Relaxed crystal structures

C4H11NBr2 (Pnma), relaxed in r2SCAN+rVV10:
{"group": "Pnma", "cell": {"a": 19.437, "b": 6.913, "c": 5.617}, "sites": [["C", "4c", 0.0408, 0.25, 0.1443], ["C", "4c", 0.1631, 0.25, 0.1861], ["C", "8d", 0.1092, 0.0738, 0.8505], ["H", "4c", -0.0013, 0.25, 0.0158], ["H", "8d", 0.0397, 0.1199, 0.2537], ["H", "8d", 0.0649, 0.079, 0.7325], ["H", "8d", 0.1073, 0.5535, 0.9647], ["H", "8d", 0.1567, 0.0754, 0.7484], ["H", "8d", 0.1577, 0.1184, 0.2912], ["N", "4c", 0.1069, 0.25, 0.0046], ["Br", "4c", 0.2552, 0.25, 0.0503], ["Br", "4c", 0.4179, 0.25, 0.884]]}

CH2BN (Pmm2), relaxed in r2SCAN+rVV10:
{"group": "Pmm2", "cell": {"a": 2.514, "b": 6.98, "c": 4.329}, "sites": [["B", "1a", 0, 0, 0.3333], ["N", "1a", 0, 0, 0.6672], ["B", "1c", 0.5, 0, 0.8337], ["N", "1c", 0.5, 0, 0.1672], ["C", "1b", 0, 0.5, 0.1492], ["C", "1d", 0.5, 0.5, 0.3429], ["H", "2g", 0, 0.3748, -0.0042], ["H", "2h", 0.5, 0.3748, 0.4962]]}

CH2B3N3 (Pmm2), relaxed in r2SCAN+rVV10:
{"group": "Pmm2", "cell": {"a": 2.506, "b": 13.487, "c": 4.33}, "sites": [["B", "1a", 0, 0, 0.6667], ["N", "1a", 0, 0, 0.0002], ["B", "1c", 0.5, 0, 0.1667], ["N", "1c", 0.5, 0, 0.5002], ["B", "2g", 0, 0.2416, 0.3321], ["N", "2g", 0, 0.2417, 0.6657], ["B", "2h", 0.5, 0.2416, 0.8322], ["N", "2h", 0.5, 0.2414, 0.1656], ["C", "1b", 0, 0.5, 0.1473], ["C", "1d", 0.5, 0.5, 0.3412], ["H", "2g", 0, 0.4352, -0.0061], ["H", "2h", 0.5, 0.4352, 0.4945]]}

C2H2B3N3 (R3m), relaxed in r2SCAN+rVV10:
{"group": "R3m", "cell": {"a": 2.505, "c": 43.314}, "sites": [["B", "3a", 0, 0, 0.3333], ["N", "3a", 0, 0, 0], ["B", "3a", 0, 0, 0.7418], ["B", "3a", 0, 0, 0.5914], ["N", "3a", 0, 0, 0.4085], ["N", "3a", 0, 0, 0.2581], ["H", "3a", 0, 0, 0.136], ["C", "3a", 0, 0, 0.1615], ["C", "3a", 0, 0, 0.8388], ["H", "3a", 0, 0, 0.8643]]}

C2H4B7N7 (Pm), relaxed in r2SCAN+rVV10:
{"group": "Pm", "cell": {"a": 4.33, "b": 2.505, "c": 30.264, "beta": 92.74}, "sites": [["B", "1a", 0.3333, 0, 0], ["N", "1a", 0.6669, 0, -0.0001], ["B", "1b", 0.8335, 0.5, 0], ["N", "1b", 0.1669, 0.5, 0.0001], ["B", "1a", 0.7039, 0, 0.1078], ["N", "1a", 0.0374, 0, 0.1078], ["B", "1b", 0.2039, 0.5, 0.1078], ["N", "1b", 0.5374, 0.5, 0.1078], ["B", "1a", 0.4055, 0, 0.2156], ["N", "1a", 0.7391, 0, 0.2156], ["B", "1b", 0.9056, 0.5, 0.2156], ["N", "1b", 0.239, 0.5, 0.2155], ["B", "1a", 0.4828, 0, 0.4461], ["N", "1a", 0.8163, 0, 0.4461], ["B", "1b", 0.983, 0.5, 0.4462], ["N", "1b", 0.3164, 0.5, 0.4462], ["B", "1a", 0.1847, 0, 0.554], ["N", "1a", 0.5182, 0, 0.554], ["B", "1b", 0.6847, 0.5, 0.554], ["N", "1b", 0.0182, 0.5, 0.554], ["B", "1a", 0.555, 0, 0.6617], ["N", "1a", 0.8885, 0, 0.6617], ["B", "1b", 0.055, 0.5, 0.6617], ["N", "1b", 0.3885, 0.5, 0.6617], ["B", "1a", 0.2565, 0, 0.7694], ["N", "1a", 0.5901, 0, 0.7695], ["B", "1b", 0.7566, 0.5, 0.7694], ["N", "1b", 0.09, 0.5, 0.7694], ["C", "1a", 0.259, 0, 0.3309], ["C", "1b", 0.4529, 0.5, 0.3308], ["H", "1a", 0.0958, 0, 0.3019], ["H", "1a", 0.1153, 0, 0.3598], ["H", "1b", 0.5965, 0.5, 0.3019], ["H", "1b", 0.6159, 0.5, 0.3598], ["C", "1a", 0.1099, 0, 0.8847], ["C", "1b", 0.3038, 0.5, 0.8847], ["H", "1a", 0.9469, 0, 0.8558], ["H", "1a", 0.9662, 0, 0.9136], ["H", "1b", 0.4475, 0.5, 0.8558], ["H", "1b", 0.4668, 0.5, 0.9136]]}

C2H4B7N7 (Pm), relaxed in r2SCAN+rVV10:
{"group": "Pm", "cell": {"a": 4.326, "b": 2.506, "c": 31.398, "beta": 90.91}, "sites": [["B", "1a", 0.3333, 0, 0], ["N", "1a", 0.6667, 0, 0.0002], ["B", "1b", 0.833, 0.5, 0.0002], ["N", "1b", 0.1667, 0.5, -0.0001], ["B", "1a", 0.68, 0, 0.104], ["N", "1a", 0.0136, 0, 0.104], ["B", "1b", 0.18, 0.5, 0.104], ["N", "1b", 0.5136, 0.5, 0.104], ["B", "1a", 0.3572, 0, 0.2077], ["N", "1a", 0.6907, 0, 0.2077], ["B", "1b", 0.8572, 0.5, 0.2077], ["N", "1b", 0.1907, 0.5, 0.2077], ["B", "1a", 0.7039, 0, 0.3113], ["N", "1a", 0.0375, 0, 0.3113], ["B", "1b", 0.2039, 0.5, 0.3113], ["N", "1b", 0.5375, 0.5, 0.3113], ["B", "1a", 0.3809, 0, 0.415], ["N", "1a", 0.7145, 0, 0.415], ["B", "1b", 0.8809, 0.5, 0.415], ["N", "1b", 0.2145, 0.5, 0.415], ["B", "1a", 0.7277, 0, 0.5187], ["N", "1a", 0.0613, 0, 0.5187], ["B", "1b", 0.2277, 0.5, 0.5187], ["N", "1b", 0.5613, 0.5, 0.5187], ["B", "1a", 0.4047, 0, 0.6226], ["N", "1a", 0.7384, 0, 0.6227], ["B", "1b", -0.0951, 0.5, 0.6226], ["N", "1b", 0.2383, 0.5, 0.6224], ["C", "1a", 0.2057, 0, 0.7328], ["C", "1b", 0.1482, 0.5, 0.7583], ["H", "1a", 0.0558, 0, 0.7043], ["H", "1a", 0.4445, 0, 0.7213], ["H", "1b", 0.2958, 0.5, 0.787], ["H", "1b", 0.9091, 0.5, 0.7695], ["C", "1a", 0.7896, 0, 0.8631], ["C", "1b", 0.7366, 0.5, 0.8888], ["H", "1a", 0.6371, 0, 0.8348], ["H", "1a", 1.0266, 0, 0.8511], ["H", "1b", 0.5003, 0.5, 0.9012], ["H", "1b", 0.8922, 0.5, 0.9167]]}
